Relaxed structures: amorphous Bi58Pb42 oxide

A learned potential made each cell by melting and quenching, and DFT then relaxed it at 0 K.

A cell of the glass, with its volume free (Bi26O58Pb19), relaxed in r2SCAN+rVV10:
103
Lattice="12.7378 0 0 0 12.7378 0 0 0 12.7378" pbc="T T T"
Bi 7.562 1.944 0.101
O 11 9.335 0.283
Pb 3.276 10.99 0.299
O 7.856 4.271 0.362
O 11.381 12.695 0.516
O 9.418 6.921 0.636
Pb 3.984 1.793 0.727
Pb 0.646 0.594 1.375
O 2.285 9.119 1.437
O 5.968 2.649 1.454
Pb 11.381 7.225 1.606
O 5.752 8.526 1.704
O 8.408 9.468 1.718
Bi 5.624 4.66 2.301
O 8.391 1.403 2.391
Pb 9.827 3.761 2.571
O 11.779 5.081 2.638
Pb 7.762 7.292 2.581
Bi 0.639 9.708 2.588
Bi 6.506 10.335 2.624
O 1.252 11.689 2.787
Pb 3.898 7.994 2.853
Bi 1.06 5.226 3.072
Bi 9.914 0.159 3.247
O 4.01 3.758 3.36
O 7.163 3.84 3.479
O 10.097 7.53 3.502
Pb 6.657 1.542 3.724
O 10.772 2.083 3.708
O 4.714 9.759 3.991
O 7.453 9.082 4.098
O 7.95 12.026 4.136
O 5.657 5.991 4.21
O 0.703 6.989 4.208
Pb 9.712 9.727 4.211
Pb 2.644 2.243 4.318
O 1.85 9.454 4.297
Pb 3.085 11.273 4.488
O 1.119 3.849 4.626
O 9.537 4.708 4.638
Bi 10.853 6.453 5.247
Bi 3.886 5.381 5.261
Bi 7.534 4.581 5.436
O 10.126 0.136 5.486
O 7.957 2.421 5.647
Pb 10.268 2.384 5.887
O 3.42 7.434 6.019
Bi 1.369 8.042 5.961
O 11.376 8.702 5.978
Pb 5.914 9.011 6.036
O 3.162 3.014 6.323
Bi 8.095 12.192 6.284
O 8.78 10.122 6.38
O 5.983 11.199 6.492
O 9.245 7.028 6.555
O 5.238 4.866 6.819
O 2.875 10.843 6.755
O 0.552 6.026 7.035
Pb 1.047 3.727 7.25
Pb 4.344 12.508 7.154
Bi 10.032 8.909 7.579
Bi 4.43 3.27 8.116
Bi 11.437 0.046 8.245
O 9.49 0.805 8.224
O 2.852 4.629 8.573
Pb 7.551 5.918 8.64
Bi 4.129 6.68 8.632
O 10.985 10.809 8.569
O 4.285 9.119 8.747
Bi 2.503 10.176 8.841
O 6.298 7.638 8.866
Bi 12.637 6.519 8.969
O 3.578 11.964 9.212
Bi 8.173 2.329 9.298
O 2.539 2.214 9.449
O 5.489 4.907 9.419
O 1.729 7.472 9.431
O 0.145 4.589 9.642
Pb 8.342 11.371 9.744
O 11.564 0.393 10.363
Bi 1.729 0.43 10.48
O 7.819 0.632 10.489
O 9.593 3.174 10.532
Bi 5.397 0.33 10.562
Bi 5.415 8.942 10.588
O 6.136 11.059 10.65
Bi 2.045 3.841 10.756
O 7.891 6.055 10.835
O 4.159 6.896 10.864
O 6.633 2.895 10.983
O 3.223 9.619 11.226
Bi 5.76 4.78 11.554
O 3.465 0.361 11.656
O 0.949 2.11 11.666
Pb 2.244 7.628 11.674
O 9.411 11.11 11.659
Pb 11.293 2.024 11.823
Bi 11.588 11.168 11.774
Bi 9.367 5.122 11.949
O 3.964 3.494 12.009
Bi 8.985 9.046 12.483
O 1.24 11.839 12.539
O 5.819 0.588 12.643

A cell of the glass, with its volume free (Bi26O58Pb19), relaxed in r2SCAN+rVV10:
103
Lattice="12.7907 0 0 0 12.7907 0 0 0 12.7907" pbc="T T T"
O 7.18 4.863 0.032
O 12.729 7.508 0.043
Pb 0.943 1.576 0.104
Bi 6.188 6.745 0.237
Bi 12.751 5.426 0.378
O 2.069 5.626 0.467
Pb 7.623 12.134 0.702
O 4.581 5.216 0.79
O 3.017 8.187 1.263
Pb 11.848 10.929 1.27
Bi 5.347 3.466 1.645
Bi 8.691 9.099 1.578
O 6.863 10.252 1.84
O 7.306 7.197 2.165
O 9.527 11.172 2.255
Pb 3.658 0.442 2.401
O 1.451 1.191 2.392
O 0.516 6.15 2.513
Pb 2.88 6.324 2.521
Pb 10.551 1.583 2.702
Pb 11.772 7.693 2.742
Pb 2.36 9.895 2.704
Pb 1.191 3.447 2.918
O 3.663 3.661 2.99
O 0.164 9.613 3.002
O 11.854 12.476 2.963
O 6.663 4.185 3.145
O 5.347 11.825 3.743
O 12.139 2.404 3.937
Bi 6.835 6.126 3.904
O 8.96 9.05 3.988
Bi 6.448 10.018 4.089
O 2.555 12.129 4.089
Pb 7.187 0.87 4.168
Bi 0.589 0.57 4.35
O 4.483 1.431 4.33
Bi 9.982 11.312 4.306
O 2.25 8.341 4.449
O 9.595 0.669 4.451
O 8.763 6.067 4.654
O 7.843 11.492 4.81
O 1.813 2.649 4.978
O 11.708 7.804 4.994
Bi 3.814 3.33 5.196
Pb 0.487 9.308 5.526
Bi 4.253 12.413 5.54
Bi 9.576 7.827 5.625
O 2.291 5.232 5.682
Pb 0.063 4.495 6.025
Bi 3.141 7.114 6.005
O 5.545 10.474 6.14
O 6.447 0.593 6.258
O 8.276 9.392 6.836
Pb 6.425 8.033 6.973
O 1.527 7.824 7.12
O 12.078 12.299 7.087
O 3.761 1.944 7.187
Bi 7.247 11.36 7.265
O 12.585 2.671 7.437
Bi 10.813 1.142 7.49
Bi 1.813 1.297 7.945
Bi 10.933 10.587 7.984
Pb 5.754 1.604 8.143
O 7.852 6.574 8.121
O 9.486 12.108 8.137
O 12.665 5.325 8.268
O 4.913 6.441 8.276
Pb 3.804 10.912 8.614
O 5.478 12.297 8.682
O 5.801 9.189 8.784
Bi 10.034 6.217 8.853
Bi 6.594 5.225 9.13
Pb 1.376 6.721 9.072
O 10.176 8.315 9.183
O 2.67 0.006 9.474
O 11.469 1.227 9.503
O 1.722 2.742 9.489
Bi 12.538 3.523 9.575
Bi 4.614 7.893 9.944
O 11.366 10.844 10.026
O 0.389 8.463 10.109
O 8.655 5.053 10.19
O 6.099 6.546 10.699
Pb 7.853 9.222 10.699
O 10.98 6.329 10.856
O 3.385 10.35 10.866
Bi 1.232 11.427 11.039
Pb 10.481 12.674 10.967
Pb 4.114 0.924 11.149
Bi 11.306 8.519 11.055
O 0.9 4.647 11.244
Bi 3.045 4.524 11.71
O 5.755 9.016 11.672
Bi 9.152 5.454 12.212
Bi 1.893 8.176 12.215
O 5.622 12.174 12.212
O 12.402 12.529 12.242
O 8.39 7.443 12.252
O 2.41 12.773 12.309
O 8.587 10.443 12.472
O 3.124 2.695 12.677
Bi 4.556 10.44 12.681
O 1.228 10.099 12.788

A cell of the glass, with its volume free (Bi26O57Pb18), relaxed in r2SCAN+rVV10:
101
Lattice="12.5301 0 0 0 12.5301 0 0 0 12.5301" pbc="T T T"
O 6.332 9.032 0.04
O 9.438 7.628 0.366
O 10.482 0.682 0.937
Bi 3.417 5.164 1.013
Bi 9.41 2.478 1.101
O 2.678 3.132 1.088
Bi 0.848 7.998 1.109
O 7.538 1.53 1.319
Pb 0.521 2.673 1.415
O 9.705 10.139 1.461
Bi 1.926 11.965 1.593
O 0.061 10.981 1.827
O 4.636 7.524 1.872
Bi 6.88 10.442 1.904
O 1.688 6.233 1.982
Bi 6.356 6.36 2.115
O 5.179 4.627 2.441
O 12.012 8.012 2.644
Bi 9.705 8.189 2.617
Bi 10.68 11.677 2.569
O 1.465 1.104 2.767
O 7.543 8.782 2.987
O 5.023 0.726 3.121
O 9.644 2.87 3.121
Pb 3.29 9.083 3.094
Bi 7.005 1.376 3.333
O 5.247 10.128 3.259
Pb 3.253 2.474 3.53
O 7.827 11.924 3.541
O 0.91 3.543 3.628
O 2.664 11.3 3.846
Bi 0.653 5.683 3.967
O 10.31 9.816 4.114
O 6.297 6.508 4.305
Bi 8.752 4.713 4.446
Pb 12.454 9.461 4.733
O 10.071 6.307 4.921
Pb 4.544 11.9 4.915
Bi 11.679 2.69 5.036
O 2.584 5.707 4.971
O 3.868 8.437 5.039
Pb 6.129 8.604 5.061
Bi 5.177 4.94 5.341
Pb 1.29 12.434 5.293
O 3.041 1.152 5.518
Pb 8.673 10.852 5.455
O 0.39 7.445 5.731
O 9.969 0.14 5.827
O 9.81 3.563 5.922
O 7.16 4.329 5.969
O 12.49 4.527 5.96
Bi 2.617 7.212 6.462
Bi 8.37 1.681 6.596
O 0.119 1.96 6.801
Pb 11.279 6.273 6.77
Bi 2.033 3.542 6.891
O 4.813 6.426 6.909
O 11.597 10.095 6.922
O 1.972 11.075 7.16
O 7.216 12.472 7.255
O 4.424 3.779 7.516
Bi 11.258 12.226 7.578
O 2.044 5.515 7.88
Pb 8.236 4.972 8.097
O 9.844 1.573 8.161
Bi 0.849 9.61 8.281
O 7.299 9.618 8.292
Pb 5.286 2.015 8.532
O 7.484 2.726 8.484
Bi 4.739 9.323 8.478
Bi 9.394 9.092 8.593
O 9.626 11.215 8.572
Bi 11.91 3.264 8.835
O 1.523 2.936 8.924
Bi 4.452 5.466 8.945
O 5.158 11.236 9.227
Bi 7.314 11.57 9.167
Pb 2.641 12.02 9.173
O 6.561 5.367 9.441
O 2.837 9.77 9.458
O 0.385 11.262 9.509
O 9.442 4.097 9.975
O 5.206 7.986 10.029
Bi 9.08 2.052 10.073
O 10.32 7.321 10.133
Pb 1.3 6.388 10.184
O 4.832 3.343 10.342
O 12.25 4.881 10.294
O 11.314 1.893 10.41
O 8.818 9.621 10.594
Pb 2.653 2.792 11.063
Pb 7.693 7.714 11.233
O 2.621 5.039 11.308
Pb 6.528 4.311 11.395
Bi 10.631 5.742 11.469
Pb 11.827 12.445 11.515
Pb 10.653 9.195 11.879
Bi 4.524 8.095 12.11
O 5.442 6.128 12.23
O 12.374 6.864 12.178
O 1.075 0.709 12.521

A cell of the glass, with its volume free (Bi26O58Pb19), relaxed in r2SCAN+rVV10:
103
Lattice="12.6685 0 0 0 12.6685 0 0 0 12.6685" pbc="T T T"
O 11.53 2.93 0.235
O 6.547 10.291 0.436
Bi 11.825 8.132 0.482
O 8.553 7.593 0.619
O 5.724 6.248 0.914
Bi 10.854 11.996 1.006
Bi 4.362 4.614 1.272
Bi 10.9 4.6 1.372
Pb 6.975 2.197 1.619
Pb 8.328 9.651 1.648
O 11.236 10.003 1.62
Bi 3.544 12.515 1.73
Bi 0.595 2.04 1.809
Bi 4.616 8.169 1.862
O 9.301 3.462 2.142
Bi 7.428 6.023 2.219
O 9.41 0.118 2.297
O 4.974 1.241 2.542
O 3.627 6.327 2.486
O 6.296 4.119 2.735
O 12.448 3.681 2.791
Pb 1.488 7.323 2.846
O 6.486 8.021 2.836
O 4.605 11.03 2.779
O 12.287 0.608 3.096
O 2.117 1.807 3.377
Bi 9.788 1.859 3.56
O 3.337 8.528 3.617
O 7.717 1.826 3.967
Bi 3.955 2.537 4.063
Pb 6.073 12.113 4.227
O 0.375 8.669 4.34
Pb 11.391 10.161 4.496
O 7.232 6.035 4.551
O 1.683 6.222 4.779
Bi 3.114 10.293 4.793
Pb 9.781 6.237 4.895
Pb 7.004 3.723 4.979
Bi 0.398 0.77 5.114
O 4.255 0.749 5.159
Pb 3.863 5.938 5.215
Bi 6.482 8.013 5.204
O 8.427 8.757 5.275
O 9.28 4.042 5.382
Bi 0.575 4.367 5.403
O 5.159 10.353 5.496
O 0.408 11.413 5.534
O 11.862 5.992 5.734
O 2.933 3.783 5.816
O 11.09 0.94 5.981
Bi 0.492 7.717 6.242
O 11.263 8.967 6.445
O 2.684 8.996 6.456
Bi 9.925 2.683 7.145
O 11.859 3.517 7.228
O 9.471 6.539 7.216
Pb 3.979 1.009 7.321
O 1.175 5.266 7.289
O 6.758 7.304 7.349
Pb 9.214 8.784 7.342
O 3.148 11.621 7.459
O 5.853 12.538 7.531
O 4.217 5.729 7.602
Bi 1.386 10.497 7.809
Pb 5.115 10.464 7.806
Pb 10.85 12.134 7.791
Bi 7.805 5.349 7.879
Bi 2.796 4.295 8.147
Pb 11.694 5.49 8.528
O 0.235 12.251 8.632
Pb 7.283 1.052 8.741
Pb 0.285 1.999 8.784
O 10.827 1.439 8.908
O 9.577 4.199 8.896
Pb 5.255 7.142 8.95
O 6.968 5.889 9.738
O 2.056 10.089 9.849
O 1.844 5.376 9.899
O 8.153 12.199 9.956
O 12.134 3.718 10.2
O 5.71 1.478 10.283
Pb 9.539 10.495 10.446
O 7.812 9.046 10.622
O 5.454 11.195 10.552
Bi 4.954 3.469 10.737
Bi 3.67 0.187 10.804
Bi 10.214 3.191 10.952
O 3.133 2.398 11.074
Bi 0.644 10.846 11.188
Bi 8.923 7.044 11.286
Pb 2.354 7.251 11.304
O 10.726 8.301 11.359
Bi 5.856 9.348 11.403
Bi 1.332 4.263 11.649
O 9.902 5.033 12
Pb 6.996 12.451 11.996
O 3.403 5.198 12.082
O 1.999 12.112 12.119
O 0.642 6.224 12.318
O 0.891 9.097 12.421
O 5.788 3.471 12.625
O 9.258 11.126 12.574
O 4.653 0.18 12.652

A cell of the glass, with its volume free (Bi26O58Pb19), relaxed in r2SCAN+rVV10:
103
Lattice="12.56 0 0 0 12.56 0 0 0 12.56" pbc="T T T"
Pb 2.183 7.181 0.15
O 7.823 8.755 0.177
Pb 1.069 0.494 0.326
Pb 5.77 7.781 0.61
O 0.071 7.057 0.882
O 0.836 10.683 1.028
O 10.707 11.308 0.978
O 7.474 5.88 1.091
O 6.024 11.684 1.14
Bi 9.103 0.024 1.28
Pb 4.828 1.154 1.305
O 2.8 0.258 1.797
O 10.95 4.771 1.77
Pb 2.932 10.355 1.78
Pb 9.081 3.552 1.851
Pb 9.049 7.64 1.945
Bi 12.423 3.276 2.008
O 10.268 1.608 2.119
O 1.388 4.81 2.295
O 2.138 8.147 2.354
O 4.546 5.951 2.476
Pb 11.994 10.783 2.711
Pb 0.434 6.884 3.006
O 0.145 0.414 3.054
O 8.485 11.847 3.133
Pb 6.682 5.383 3.199
O 7.168 7.562 3.15
Bi 3.238 4.356 3.304
Pb 6.417 10.897 3.263
O 5.448 0.31 3.61
Bi 4.044 7.721 3.768
O 2.14 10.92 3.948
Bi 2.079 0.439 4.012
O 9.333 9.021 4.131
O 11.608 3.411 4.175
O 2.638 6.161 4.205
O 9.036 5.826 4.304
Pb 11.141 1.273 4.504
Bi 10.863 5.311 5.263
O 5.495 6.913 5.256
Bi 8.1 7.658 5.288
Bi 9.459 10.806 5.283
Bi 6.294 1.085 5.414
O 2.914 3.901 5.534
Bi 0.979 9.293 5.615
O 0.558 0.554 5.802
O 2.929 8.103 5.914
O 6.835 11.636 5.864
O 4.271 1.184 6.078
O 11.431 10.248 6.164
Bi 2.049 5.845 6.391
O 9.856 7.004 6.649
O 8.705 9.546 6.817
Pb 3.722 11.414 6.848
O 10.189 4.131 6.902
Pb 6.101 4.669 6.859
O 0.072 7.765 6.892
Bi 4.844 7.908 7.113
Bi 3.152 2.529 7.27
O 3.959 5.948 7.297
O 1.6 10.374 7.285
Pb 9.298 1.893 7.484
Bi 10.751 8.652 7.65
Bi 0.336 12.246 7.708
O 6.676 0.941 7.857
O 2.39 0.33 8.049
Pb 12.481 3.37 8.086
Pb 7.049 11.285 8.131
O 11.383 1.429 8.319
O 4.888 3.348 8.309
O 7.749 3.673 8.333
O 6.201 6.401 8.352
O 1.608 5.387 8.634
Bi 9.483 5.406 8.657
O 4.872 11.018 8.768
O 11.186 6.749 9.13
Bi 0.744 7.189 9.286
O 3.713 7.89 9.261
Bi 6.66 2.265 9.49
O 8.792 1.54 9.731
O 10.822 3.96 9.667
Bi 4.536 5.986 9.693
O 1.286 2.515 9.78
Bi 3.118 9.929 10.131
Bi 3.25 0.997 10.324
Bi 10.48 2.246 10.884
O 8.839 6.215 10.937
Bi 8.841 8.315 10.936
O 0.671 6.037 11.091
O 2.176 11.949 11.122
Bi 1.782 3.911 11.258
O 5.852 6.732 11.26
O 1.59 8.887 11.409
O 5.065 0.42 11.531
Pb 7.25 4.892 11.705
O 4.537 9.817 11.727
Pb 12.192 10.072 11.708
Bi 6.132 11.194 11.666
O 10.714 8.258 11.862
O 2.742 2.091 12.157
O 9.207 3.342 12.192
Bi 11.346 5.872 12.156
O 12.49 3.671 12.281

A cell of the glass, with its volume free (Bi26O58Pb19), relaxed in r2SCAN+rVV10:
103
Lattice="12.7562 0 0 0 12.7562 0 0 0 12.7562" pbc="T T T"
O 9.668 5.661 0.022
O 7.832 10.608 0.068
Bi 0.888 4.627 0.44
O 7.998 0.723 0.542
Bi 7.53 5.21 0.585
O 5.085 6.335 0.636
O 1.066 6.765 0.627
Pb 0.54 10.98 0.615
O 2.37 9.177 0.714
Pb 9.917 8.773 0.98
O 9.91 11.429 1.329
Pb 5.89 8.256 1.398
O 12.004 9.637 1.805
O 6.073 3.927 1.98
Bi 4.192 5.088 2.022
O 8.709 4.152 2.128
Pb 7.701 11.755 2.127
O 7.582 6.948 2.155
Pb 10.766 5.264 2.274
Pb 3.519 11.228 2.342
O 2.602 0.681 2.411
Bi 1.349 7.974 2.365
O 12.168 0.047 2.64
O 3.414 7.177 2.775
Pb 10.405 1.779 2.856
O 10.379 7.347 2.912
Bi 4.688 1.586 3.035
O 8.784 9.594 2.976
Bi 10.944 11.105 3.169
O 0.35 6.25 3.5
O 1.532 11.144 3.724
O 9.276 12.715 3.688
Bi 7.372 4.099 3.838
Bi 1.142 0.548 3.921
Bi 8.375 7.753 3.916
O 5.217 5.49 3.99
O 4.758 12.428 3.969
Pb 1.048 4.189 4.175
O 6.17 8.359 4.182
O 3.829 9.737 4.225
O 6.34 2.276 4.337
O 3.443 2.513 4.539
O 11.895 2.61 4.512
O 9.094 2.669 4.742
O 10.37 5.257 4.659
Bi 4.313 7.37 4.683
Pb 11.652 6.993 4.985
Pb 5.93 10.576 4.994
O 2.85 5.384 5.212
Pb 8.134 0.852 5.53
Bi 2.34 10.41 5.624
Bi 4.313 3.965 5.796
Bi 10.743 3.537 5.997
O 2.18 12.491 6.033
O 0.074 4.946 6.203
Bi 9.694 10.517 6.387
Pb 4.253 0.41 6.61
O 10.094 12.534 6.581
O 4.328 10.868 6.655
Bi 1.746 5.735 7.273
O 2.787 3.855 7.374
O 7.903 10.451 7.508
O 11.93 2.072 7.885
O 8.851 2.204 8.046
Bi 1.305 1.277 8.079
O 10.509 9.799 8.168
Pb 4.183 9.357 8.591
Pb 10.363 0.737 8.723
Pb 6.791 12.517 8.688
O 3.453 0.682 8.784
Bi 8.63 9.329 9.312
O 1.444 5.352 9.37
Bi 7.83 3.414 9.547
Bi 12.176 3.813 9.529
O 6.104 8.651 9.539
O 5.015 11.234 9.486
O 0.731 12.605 9.572
O 1.306 2.603 9.835
O 7.773 6.019 10.001
Pb 3.085 3.994 10.055
Bi 12.075 10.538 10.076
O 9.806 4.123 10.156
O 7.697 11.115 10.209
O 7.183 1.341 10.327
O 2.938 9.947 10.495
O 11.428 2.051 10.643
Bi 3.409 12.189 10.564
Pb 9.906 6.338 10.72
Bi 6.002 6.853 10.674
O 10.098 10.037 10.883
Pb 0.412 1.061 11.514
Bi 6.103 10.377 11.527
O 12.24 4.559 11.646
Bi 2.021 8.245 11.633
O 0.195 9.283 11.636
O 11.834 11.889 11.73
O 7.777 3.396 11.848
O 5.269 12.399 11.929
Bi 9.367 11.921 11.966
O 7.017 7.92 12.124
O 2.676 4.399 12.232
Bi 6.414 1.635 12.304
Pb 10.164 3.206 12.298
